Relaxed structures from a DFT study of Au substituting for Si at the Σ5 (001) twist grain boundary in diamond-cubic Si

They can include metastable forms and reference structures, such as a clean host or a free molecule. Learned potentials proposed many of the starting structures, and made any amorphous part.

A periodic cell (AuSi251, net moment 1 μB), relaxed in r2SCAN:
252
Lattice="8.6081 8.6081 0 -8.6081 8.6081 0 1.5371 -4.3035 33.903" pbc="T T T"
Si 1.143 3.51 0.183
Si 1.142 12.119 0.181
Si -6.317 10.156 0.418
Si 2.29 10.156 0.419
Si -2.649 10.708 0.689
Si 5.959 10.706 0.688
Si -1.782 5.953 0.911
Si -1.783 14.56 0.912
Si -3.615 7.39 1.31
Si 4.992 7.389 1.311
Si -7.923 8.694 1.304
Si 0.684 8.695 1.306
Si -5.452 5.957 1.698
Si 3.157 5.956 1.699
Si -4.583 10.711 1.92
Si 4.025 10.711 1.92
Si -0.913 1.557 2.191
Si -0.914 10.166 2.193
Si 0.238 3.518 2.432
Si 0.237 12.127 2.43
Si -6.946 7.293 2.924
Si 1.662 7.292 2.924
Si -1.324 5.192 3.048
Si -1.324 13.799 3.049
Si 3.603 4.067 3.059
Si -3.73 8.911 3.141
Si 4.877 8.91 3.141
Si 3.602 12.676 3.058
Si 1.768 3.262 4.257
Si -1.884 9.757 4.286
Si 6.725 9.756 4.283
Si 1.767 11.87 4.255
Si -3.245 4.73 4.361
Si 5.364 4.729 4.362
Si 0.046 6.466 4.38
Si 0.046 15.074 4.381
Si -5.391 8.125 4.46
Si 3.217 8.124 4.46
Si -6.141 10.003 5.639
Si 2.465 10.002 5.637
Si -2.557 2.953 5.69
Si -4.294 6.43 5.689
Si 4.316 6.431 5.69
Si -0.873 8.184 5.683
Si 7.736 8.186 5.682
Si -2.558 11.562 5.695
Si 0.88 4.788 5.778
Si 0.878 13.394 5.778
Si -2.609 7.348 7.039
Si 6.001 7.349 7.039
Si -4.354 10.78 7.022
Si 4.255 10.779 7.013
Si 0.814 0.504 7.06
Si -0.866 3.859 7.07
Si -5.988 5.597 7.094
Si 2.622 5.598 7.096
Si 0.814 9.109 7.061
Si -0.867 12.466 7.075
Si 3.426 3.875 8.438
Si -1.757 5.615 8.38
Si 6.852 5.616 8.383
Si -6.868 7.364 8.386
Si 1.743 7.363 8.389
Si -3.484 9.059 8.399
Si 5.123 9.062 8.395
Si 3.428 12.478 8.43
Si -0.036 2.176 8.483
Si -0.039 10.776 8.486
Si -0.009 6.483 9.706
Si -0.008 15.094 9.709
Si -1.79 1.302 9.8
Si 1.704 3.046 9.817
Si -3.477 4.782 9.755
Si 5.134 4.785 9.761
Si -5.176 8.206 9.797
Si 3.44 8.204 9.799
Si -1.79 9.9 9.811
Si 1.711 11.642 9.808
Si -2.67 3.063 11.1
Si 0.813 4.804 11.131
Si -0.858 8.149 11.131
Si 7.745 8.164 11.122
Si -2.671 11.669 11.102
Si 0.823 13.399 11.114
Si 2.561 1.313 11.155
Si -4.309 6.481 11.169
Si 4.306 6.484 11.18
Si 2.564 9.915 11.158
Si -0.941 3.882 12.43
Si -0.917 12.468 12.411
Si 0.819 0.481 12.503
Si 4.238 2.237 12.511
Si -6.097 5.688 12.499
Si 2.509 5.704 12.509
Si -2.52 7.258 12.54
Si 6.105 7.265 12.546
Si 0.83 9.069 12.513
Si 4.25 10.832 12.51
Si -3.262 9.135 13.707
Si 5.348 9.133 13.732
Si -0.096 2.199 13.814
Si -0.089 10.784 13.809
Si 3.201 12.527 13.847
Si 3.184 3.934 13.853
Si 6.814 5.4 13.921
Si -6.785 7.499 13.884
Si 1.838 7.505 13.925
Si -1.84 5.412 13.953
Si -4.949 8.378 15
Si 4.982 4.602 15.108
Si 3.7 8.34 15.062
Si 1.234 3.497 15.162
Si -3.661 4.585 15.174
Si 1.287 12.038 15.154
Si -1.703 1.353 15.267
Si -1.711 9.959 15.258
Si -0.336 5.169 15.796
Si -0.277 13.707 15.764
Si 0.852 -1.534 15.975
Si 0.873 7.093 16.023
Si 4.559 6.539 16.274
Si -4.114 6.592 16.266
Si 5.403 2.712 16.446
Si -3.181 2.686 16.51
Si 3.552 1.325 16.776
Si -0.727 -0.063 16.879
Si -0.724 8.572 16.898
Si 3.603 9.841 16.902
Si 1.73 2.702 17.264
Si 1.767 11.265 17.289
Si -6.054 6.515 17.486
Si 2.624 6.519 17.507
Si 6.305 7.058 17.78
Si -2.415 7.222 17.817
Si 7.45 5.089 18.021
Si -1.259 5.211 18.081
Si 0.355 1.264 18.499
Si 0.282 9.937 18.529
Si 5.886 3.403 18.612
Au -4.691 8.375 18.615
Si 2.235 13.152 18.647
Si -2.679 3.407 18.656
Si 2.192 4.558 18.653
Si 3.493 8.314 18.729
Si 0.392 13.93 19.845
Si 2.027 0.356 19.91
Si 3.975 3.874 19.934
Si 0.358 5.379 19.854
Si 5.343 7.465 19.873
Si -1.264 2.117 19.965
Si -4.614 3.847 19.96
Si -1.351 10.742 19.968
Si -3.176 7.337 20.123
Si 1.843 9.092 20.06
Si 1.164 -1.421 21.178
Si 3.005 2.107 21.228
Si 1.115 7.213 21.243
Si 4.689 5.641 21.271
Si -2.182 9.023 21.339
Si 6.379 9.033 21.263
Si 2.953 10.768 21.303
Si -0.452 3.798 21.371
Si -3.89 5.53 21.385
Si -0.482 12.402 21.371
Si -0.503 -0.492 22.593
Si 6.387 4.737 22.648
Si -5.704 6.411 22.625
Si 2.908 6.427 22.607
Si 4.667 1.26 22.658
Si 1.306 2.964 22.661
Si -2.181 4.668 22.721
Si -0.496 8.118 22.689
Si 4.66 9.865 22.654
Si 1.269 11.614 22.712
Si 0.382 1.232 23.973
Si -3.086 2.959 24.048
Si 5.514 3.005 24.006
Si 2.115 4.705 24.017
Si -1.365 6.42 24.05
Si 7.252 6.438 24.008
Si -4.835 8.142 23.992
Si 3.774 8.143 23.993
Si 0.395 9.857 24.023
Si -6.512 4.724 24.06
Si 5.51 7.288 25.345
Si 2.074 0.401 25.381
Si -1.338 2.098 25.364
Si -4.792 3.845 25.416
Si 3.817 3.852 25.404
Si 0.375 5.559 25.367
Si 8.961 5.581 25.377
Si -3.112 7.282 25.36
Si 2.091 9.014 25.403
Si -1.357 10.737 25.352
Si 1.21 -1.322 26.734
Si -2.238 0.39 26.716
Si -0.495 3.845 26.725
Si 8.102 3.856 26.729
Si 4.69 5.583 26.742
Si 1.219 7.275 26.728
Si -2.247 9.013 26.703
Si 2.925 2.131 26.76
Si -3.925 5.578 26.754
Si 2.933 10.74 26.781
Si -0.53 -0.482 28.075
Si 4.663 1.258 28.103
Si 1.201 3.018 28.125
Si -2.195 4.72 28.112
Si 6.406 4.723 28.117
Si -5.666 6.435 28.075
Si 2.951 6.437 28.072
Si -0.531 8.129 28.055
Si 4.674 9.866 28.113
Si 1.195 11.63 28.125
Si 0.288 1.256 29.404
Si 0.285 9.862 29.397
Si 3.777 -0.472 29.452
Si -3.086 3.004 29.456
Si 5.513 3.001 29.452
Si -6.509 4.761 29.478
Si 2.105 4.761 29.474
Si -1.337 6.44 29.496
Si 7.27 6.436 29.508
Si 3.781 8.137 29.455
Si 2.028 0.458 30.737
Si 2.027 9.068 30.733
Si -1.398 2.103 30.814
Si 7.205 2.098 30.807
Si -4.81 3.846 30.834
Si 3.797 3.845 30.836
Si -3.133 7.231 30.822
Si 5.474 7.231 30.828
Si 0.448 -2.94 30.89
Si 0.45 5.673 30.881
Si -2.448 0.408 32.15
Si 2.862 2.139 32.136
Si -0.311 3.8 32.054
Si 8.294 3.793 32.053
Si -2.449 9.013 32.147
Si 2.861 10.748 32.133
Si -3.81 5.429 32.23
Si 4.797 5.428 32.233
Si 1.147 -1.063 32.265
Si 1.148 7.547 32.262
Si -1.961 4.597 33.378
Si 6.646 4.594 33.379
Si -0.686 -0.242 33.455
Si 4.241 0.875 33.465
Si -0.687 8.366 33.453
Si 4.24 9.485 33.465
Si 1.251 2.981 33.59
Si 1.25 11.586 33.589

A periodic cell (AuSi251, net moment 1 μB), relaxed in r2SCAN:
252
Lattice="8.6081 8.6081 0 -8.6081 8.6081 0 1.5371 -4.3035 33.903" pbc="T T T"
Si 1.14 3.512 0.18
Si 1.14 12.121 0.183
Si -6.319 10.158 0.421
Si 2.289 10.159 0.42
Si -2.65 10.709 0.69
Si 5.959 10.709 0.689
Si -1.783 5.955 0.911
Si -1.782 14.564 0.914
Si -3.616 7.39 1.308
Si 4.993 7.39 1.308
Si -7.921 8.693 1.306
Si 0.686 8.694 1.305
Si -5.448 5.954 1.7
Si 3.159 5.955 1.698
Si -4.582 10.707 1.922
Si 4.026 10.707 1.921
Si -0.911 1.556 2.19
Si -0.912 10.164 2.19
Si 0.242 3.515 2.429
Si 0.242 12.123 2.432
Si -6.941 7.287 2.924
Si 1.667 7.29 2.923
Si -1.318 5.187 3.045
Si -1.317 13.796 3.048
Si 3.609 4.065 3.057
Si -3.726 8.906 3.139
Si 4.884 8.907 3.139
Si 3.608 12.671 3.057
Si 1.777 3.251 4.251
Si -1.875 9.746 4.281
Si 6.736 9.745 4.282
Si 1.777 11.859 4.253
Si -3.234 4.716 4.357
Si 5.374 4.719 4.36
Si 0.056 6.456 4.378
Si 0.058 15.062 4.383
Si -5.38 8.111 4.458
Si 3.227 8.115 4.458
Si -6.126 9.991 5.633
Si 2.481 9.992 5.636
Si -2.541 2.941 5.688
Si -4.279 6.414 5.684
Si 4.329 6.42 5.685
Si -0.861 8.174 5.677
Si 7.751 8.174 5.681
Si -2.543 11.55 5.689
Si 0.892 4.776 5.771
Si 0.893 13.381 5.778
Si -2.591 7.324 7.032
Si 6.018 7.331 7.035
Si -4.334 10.761 7.012
Si 4.275 10.763 7.013
Si 0.836 0.485 7.055
Si -0.847 3.842 7.067
Si -5.967 5.577 7.093
Si 2.637 5.582 7.087
Si 0.829 9.094 7.053
Si -0.849 12.447 7.071
Si 3.447 3.857 8.422
Si -1.734 5.595 8.379
Si 6.872 5.597 8.377
Si -6.843 7.345 8.382
Si 1.754 7.345 8.377
Si -3.463 9.034 8.386
Si 5.145 9.043 8.391
Si 3.454 12.461 8.432
Si -0.01 2.157 8.476
Si -0.015 10.76 8.482
Si 5.154 4.757 9.748
Si 0.015 6.457 9.708
Si 0.017 15.07 9.7
Si -1.757 1.277 9.791
Si 1.738 3.022 9.805
Si -3.447 4.761 9.76
Si -5.145 8.182 9.793
Si 3.45 8.184 9.781
Si -1.763 9.863 9.793
Si 1.738 11.624 9.807
Si 2.593 1.29 11.146
Si -2.632 3.033 11.095
Si 0.848 4.771 11.124
Si -0.829 8.124 11.134
Si 7.779 8.14 11.113
Si -2.65 11.625 11.072
Si 0.853 13.383 11.111
Si -4.271 6.464 11.174
Si 4.314 6.463 11.152
Si 2.59 9.889 11.152
Si -0.894 3.837 12.424
Si -0.9 12.425 12.367
Si 0.859 0.454 12.496
Si 4.281 2.193 12.504
Si -6.063 5.682 12.498
Si 2.543 5.667 12.504
Si 6.108 7.246 12.502
Si 0.865 9.041 12.516
Si 4.286 10.799 12.495
Si -2.478 7.236 12.56
Si -3.208 9.12 13.743
Si 5.379 9.102 13.729
Si -0.06 2.153 13.822
Si 3.238 3.893 13.839
Si 6.814 5.378 13.829
Si -0.054 10.771 13.798
Si 3.251 12.504 13.811
Si -1.772 5.369 13.945
Si -6.703 7.515 13.89
Si 1.884 7.468 13.923
Si 5.035 4.547 15.103
Si -3.61 4.558 15.132
Si -4.863 8.332 15.065
Si 3.745 8.3 15.072
Si 1.324 12.062 15.1
Si 1.316 3.422 15.156
Si -1.68 1.314 15.278
Si -1.65 9.947 15.282
Si -0.251 13.751 15.579
Si -0.246 5.095 15.775
Si 0.91 -1.532 15.951
Si 0.92 7.048 16.017
Si -4.046 6.512 16.288
Si 4.613 6.477 16.287
Si -3.168 2.668 16.492
Si 5.482 2.698 16.511
Si -0.684 -0.1 16.896
Si 3.635 1.247 16.902
Si -0.685 8.524 16.898
Si 3.601 9.849 16.885
Si 1.776 2.651 17.293
Si 1.746 11.299 17.265
Si -5.998 6.535 17.496
Si 2.668 6.489 17.509
Si 6.382 6.966 17.808
Si -2.302 7.068 17.782
Au 7.705 4.992 17.938
Si -1.162 5.099 18.026
Si 0.274 1.317 18.523
Si 0.295 9.932 18.516
Si -2.745 3.44 18.64
Si 5.864 3.416 18.69
Si 2.216 4.537 18.661
Si -5.124 8.328 18.724
Si 3.536 8.306 18.703
Si 2.104 13.208 18.654
Si 0.379 5.357 19.845
Si -4.697 3.91 19.948
Si 5.376 7.434 19.874
Si -3.273 7.488 19.874
Si -1.352 2.163 19.967
Si 3.957 3.858 19.985
Si 1.877 9.097 20.042
Si -1.307 10.791 19.993
Si 0.327 14.053 20.008
Si 1.841 0.503 20.07
Si 1.096 7.228 21.219
Si 1.132 -1.349 21.307
Si 2.922 2.18 21.33
Si 4.67 5.649 21.291
Si -3.946 5.673 21.277
Si 6.364 9.039 21.27
Si -2.254 9.064 21.274
Si 2.935 10.797 21.301
Si -0.493 3.828 21.373
Si -0.477 12.438 21.445
Si -2.246 4.757 22.648
Si 2.878 6.453 22.613
Si -0.557 8.137 22.631
Si 4.637 9.887 22.646
Si -0.555 -0.457 22.667
Si 4.636 1.287 22.667
Si 1.238 3.03 22.727
Si 6.359 4.756 22.687
Si -5.696 6.466 22.655
Si 1.267 11.621 22.746
Si 0.342 1.274 24.018
Si -3.117 3.021 24.003
Si 5.481 3.022 24.026
Si -1.398 6.455 24.029
Si 7.21 6.46 24.05
Si -4.841 8.18 24.027
Si 3.745 8.171 23.995
Si 0.352 9.858 24.008
Si -6.516 4.755 24.064
Si 2.076 4.758 24.053
Si 2.051 0.433 25.401
Si -1.387 2.156 25.364
Si -4.806 3.872 25.417
Si 3.784 3.875 25.419
Si 0.332 5.605 25.378
Si 8.947 5.604 25.383
Si -3.119 7.313 25.376
Si 5.467 7.314 25.366
Si 2.051 9.028 25.399
Si -1.378 10.756 25.358
Si 1.192 -1.3 26.742
Si -2.272 0.43 26.714
Si -0.523 3.881 26.734
Si 8.089 3.875 26.73
Si 1.191 7.302 26.744
Si -2.258 9.038 26.72
Si 2.902 2.157 26.779
Si -3.937 5.6 26.76
Si 4.661 5.603 26.758
Si 2.908 10.76 26.771
Si -0.555 -0.453 28.067
Si 4.646 1.28 28.113
Si 1.173 3.043 28.132
Si -2.216 4.744 28.128
Si 6.389 4.742 28.118
Si -5.681 6.455 28.078
Si 2.923 6.452 28.083
Si -0.548 8.156 28.075
Si 4.643 9.887 28.116
Si 1.179 11.649 28.127
Si 0.269 1.274 29.405
Si 0.276 9.884 29.408
Si 3.765 -0.455 29.457
Si -3.106 3.019 29.46
Si 5.503 3.02 29.458
Si -6.52 4.778 29.479
Si 2.085 4.776 29.485
Si -1.351 6.46 29.509
Si 7.254 6.458 29.502
Si 3.762 8.152 29.46
Si 2.013 0.473 30.736
Si 2.015 9.082 30.741
Si -1.416 2.114 30.816
Si 7.194 2.117 30.814
Si -4.825 3.86 30.839
Si 3.784 3.858 30.839
Si -3.147 7.247 30.83
Si 5.46 7.244 30.828
Si 0.434 -2.922 30.885
Si 0.435 5.686 30.892
Si 2.855 2.147 32.136
Si -0.319 3.806 32.056
Si 8.29 3.808 32.054
Si 2.857 10.757 32.138
Si -2.455 0.415 32.152
Si -3.817 5.439 32.233
Si 4.792 5.437 32.233
Si -2.454 9.027 32.152
Si 1.14 -1.053 32.264
Si 1.14 7.556 32.268
Si -1.969 4.601 33.38
Si 6.641 4.601 33.379
Si -0.693 -0.238 33.456
Si 4.235 0.882 33.466
Si -0.694 8.372 33.458
Si 4.235 9.49 33.467
Si 1.245 2.986 33.589
Si 1.245 11.595 33.59

A periodic cell (AuSi251, net moment 1 μB), relaxed in r2SCAN:
252
Lattice="8.6081 8.6081 0 -8.6081 8.6081 0 1.5371 -4.3035 33.903" pbc="T T T"
Si 1.144 3.511 0.175
Si 1.144 12.118 0.173
Si -6.315 10.157 0.416
Si 2.293 10.156 0.415
Si -2.646 10.706 0.685
Si 5.963 10.707 0.683
Si -1.778 5.953 0.908
Si -1.777 14.56 0.905
Si -3.612 7.387 1.302
Si 4.998 7.386 1.298
Si -7.916 8.69 1.302
Si 0.692 8.69 1.3
Si 3.166 5.949 1.693
Si -5.444 5.95 1.693
Si -4.577 10.702 1.919
Si 4.031 10.702 1.916
Si -0.906 1.553 2.184
Si -0.907 10.159 2.184
Si 0.249 3.511 2.426
Si 0.247 12.119 2.421
Si -6.935 7.284 2.92
Si 1.675 7.283 2.917
Si -1.311 5.183 3.042
Si -1.313 13.791 3.039
Si 3.615 4.06 3.054
Si -3.72 8.9 3.136
Si 4.893 8.9 3.13
Si 3.616 12.668 3.05
Si 1.784 3.244 4.25
Si 1.784 11.85 4.241
Si -1.865 9.736 4.276
Si 6.743 9.74 4.276
Si -3.227 4.709 4.354
Si 5.383 4.71 4.356
Si 0.067 6.446 4.375
Si 3.241 8.103 4.449
Si 0.062 15.055 4.374
Si -5.373 8.104 4.457
Si -6.118 9.982 5.635
Si 2.499 9.982 5.621
Si -2.534 2.934 5.686
Si -4.271 6.406 5.682
Si 4.339 6.41 5.682
Si -0.846 8.164 5.673
Si 7.758 8.168 5.674
Si -2.533 11.539 5.684
Si 0.902 4.767 5.774
Si 0.896 13.37 5.764
Si -2.576 7.315 7.026
Si 6.028 7.323 7.031
Si 0.858 9.08 7.039
Si -4.321 10.75 7.013
Si 4.284 10.751 7.011
Si 0.842 0.473 7.054
Si -0.839 3.831 7.067
Si -5.966 5.56 7.079
Si 2.651 5.57 7.09
Si -0.837 12.432 7.065
Si 3.464 3.844 8.426
Si -1.725 5.587 8.378
Si 6.885 5.587 8.367
Si -6.837 7.323 8.372
Si 1.776 7.337 8.381
Si -3.442 9.024 8.384
Si 5.154 9.03 8.394
Si 3.452 12.449 8.424
Si -0.006 2.142 8.477
Si 0.017 10.74 8.463
Si 5.178 4.748 9.748
Si -3.453 4.753 9.744
Si 0.029 6.453 9.701
Si 0.026 15.052 9.699
Si -1.755 1.264 9.801
Si 1.747 3.004 9.8
Si -5.129 8.151 9.773
Si 3.474 8.164 9.801
Si -1.715 9.843 9.773
Si 1.749 11.605 9.815
Si -2.566 11.618 11.034
Si 2.617 1.258 11.116
Si -2.651 3.031 11.083
Si 0.866 4.769 11.105
Si -0.82 8.105 11.145
Si 7.784 8.118 11.118
Si 0.863 13.37 11.118
Si -4.26 6.446 11.178
Si 4.349 6.438 11.178
Si 2.597 9.869 11.168
Si -0.91 3.875 12.38
Si -4.229 10.737 12.399
Si -0.872 12.427 12.414
Si 0.877 0.443 12.48
Si 2.571 5.604 12.512
Si -6.06 5.672 12.501
Si 0.875 9.005 12.534
Si 4.286 10.797 12.513
Si -2.466 7.196 12.577
Si 6.144 7.223 12.555
Si -0.052 2.199 13.705
Si 3.312 3.728 13.711
Si -3.216 9.08 13.731
Si 5.406 9.107 13.739
Si -0.054 10.739 13.822
Si 3.227 12.5 13.836
Si 6.833 5.346 13.931
Si 1.887 7.41 13.929
Si -6.744 7.483 13.904
Si -1.766 5.336 13.985
Au 1.4 3.471 15.128
Si 4.984 4.505 15.1
Si -3.631 4.566 15.148
Si 3.739 8.297 15.064
Si -4.911 8.354 15.05
Si 1.309 12.028 15.15
Si -1.618 1.371 15.263
Si -1.669 9.904 15.282
Si -0.252 13.704 15.766
Si -0.329 4.967 15.929
Si 0.896 -1.544 15.997
Si 0.897 6.934 16.012
Si -4.047 6.549 16.274
Si 4.575 6.474 16.267
Si 5.434 2.647 16.497
Si -3.15 2.68 16.505
Si -0.682 -0.053 16.892
Si 3.532 1.298 16.869
Si -0.672 8.482 16.883
Si 3.628 9.836 16.884
Si 1.782 11.265 17.284
Si 1.729 2.793 17.404
Si -5.979 6.525 17.506
Si 2.659 6.522 17.525
Si -2.333 7.104 17.797
Si 6.314 7.072 17.761
Si 7.455 5.107 18.018
Si -1.226 5.139 18.128
Si 0.257 1.367 18.541
Si 0.288 9.918 18.502
Si 5.89 3.434 18.633
Si 2.21 13.164 18.645
Si -2.746 3.428 18.672
Si 3.504 8.336 18.726
Si -5.157 8.358 18.704
Si 2.212 4.626 18.754
Si 0.379 13.978 19.842
Si 0.353 5.406 19.908
Si -3.312 7.529 19.874
Si 5.35 7.484 19.865
Si -1.354 2.173 20.001
Si -4.656 3.903 19.974
Si 3.991 3.895 19.988
Si -1.329 10.773 19.956
Si 1.822 0.524 20.062
Si 1.847 9.118 20.054
Si 1.083 -1.367 21.223
Si 2.934 2.2 21.311
Si -3.946 5.695 21.276
Si 4.685 5.687 21.293
Si 1.085 7.263 21.255
Si -2.268 9.079 21.274
Si 6.34 9.057 21.283
Si 2.927 10.809 21.308
Si -0.5 3.841 21.403
Si -0.49 12.446 21.367
Si -0.565 -0.464 22.637
Si -5.737 6.471 22.61
Si 2.881 6.469 22.616
Si -0.575 8.163 22.645
Si 4.627 1.301 22.665
Si 1.25 3.04 22.723
Si -2.256 4.779 22.661
Si 6.375 4.77 22.66
Si 4.621 9.902 22.66
Si 1.243 11.65 22.714
Si 0.345 1.27 23.993
Si -3.128 3.036 24.005
Si 5.485 3.041 24.01
Si -6.533 4.771 24.046
Si -1.406 6.472 24.038
Si 7.212 6.466 24.041
Si -4.867 8.182 23.998
Si 3.74 8.182 24.003
Si 0.337 9.89 23.999
Si 2.078 4.772 24.051
Si -1.385 2.16 25.345
Si 2.044 0.438 25.39
Si -4.823 3.885 25.406
Si 3.789 3.889 25.41
Si 0.33 5.616 25.374
Si 8.943 5.614 25.38
Si -3.144 7.321 25.362
Si 5.469 7.32 25.36
Si 2.039 9.047 25.39
Si -1.388 10.772 25.356
Si 1.19 -1.291 26.738
Si -2.269 0.437 26.703
Si -0.524 3.884 26.721
Si 8.084 3.887 26.729
Si 1.185 7.317 26.736
Si -2.273 9.046 26.707
Si 2.903 2.164 26.764
Si -3.948 5.608 26.751
Si 4.661 5.612 26.755
Si 2.9 10.772 26.765
Si -0.556 -0.445 28.062
Si 4.641 1.287 28.106
Si 1.174 3.049 28.12
Si -2.222 4.747 28.112
Si 6.386 4.751 28.117
Si -5.685 6.462 28.076
Si 2.92 6.464 28.074
Si -0.559 8.161 28.063
Si 4.641 9.895 28.103
Si 1.174 11.656 28.124
Si 0.271 1.28 29.398
Si 0.27 9.887 29.399
Si 3.763 -0.45 29.453
Si -3.107 3.024 29.451
Si 5.501 3.025 29.453
Si -6.523 4.783 29.476
Si 2.084 4.783 29.474
Si -1.356 6.462 29.497
Si 7.254 6.465 29.499
Si 3.763 8.16 29.451
Si 2.012 0.477 30.732
Si 2.012 9.085 30.731
Si -1.416 2.119 30.808
Si 7.192 2.119 30.809
Si -4.825 3.863 30.832
Si 3.781 3.863 30.832
Si -3.148 7.248 30.822
Si 5.459 7.25 30.822
Si 0.433 -2.918 30.882
Si 0.432 5.688 30.88
Si -0.317 3.808 32.048
Si 8.292 3.809 32.048
Si -2.452 0.419 32.146
Si 2.858 2.149 32.131
Si -2.452 9.026 32.145
Si 2.857 10.758 32.13
Si -3.814 5.439 32.227
Si 4.794 5.44 32.226
Si 1.142 -1.051 32.26
Si 1.142 7.555 32.257
Si -1.966 4.6 33.374
Si 6.643 4.601 33.372
Si -0.691 -0.237 33.452
Si 4.238 0.881 33.459
Si -0.691 8.368 33.451
Si 4.237 9.49 33.459
Si 1.247 2.986 33.583
Si 1.248 11.595 33.583
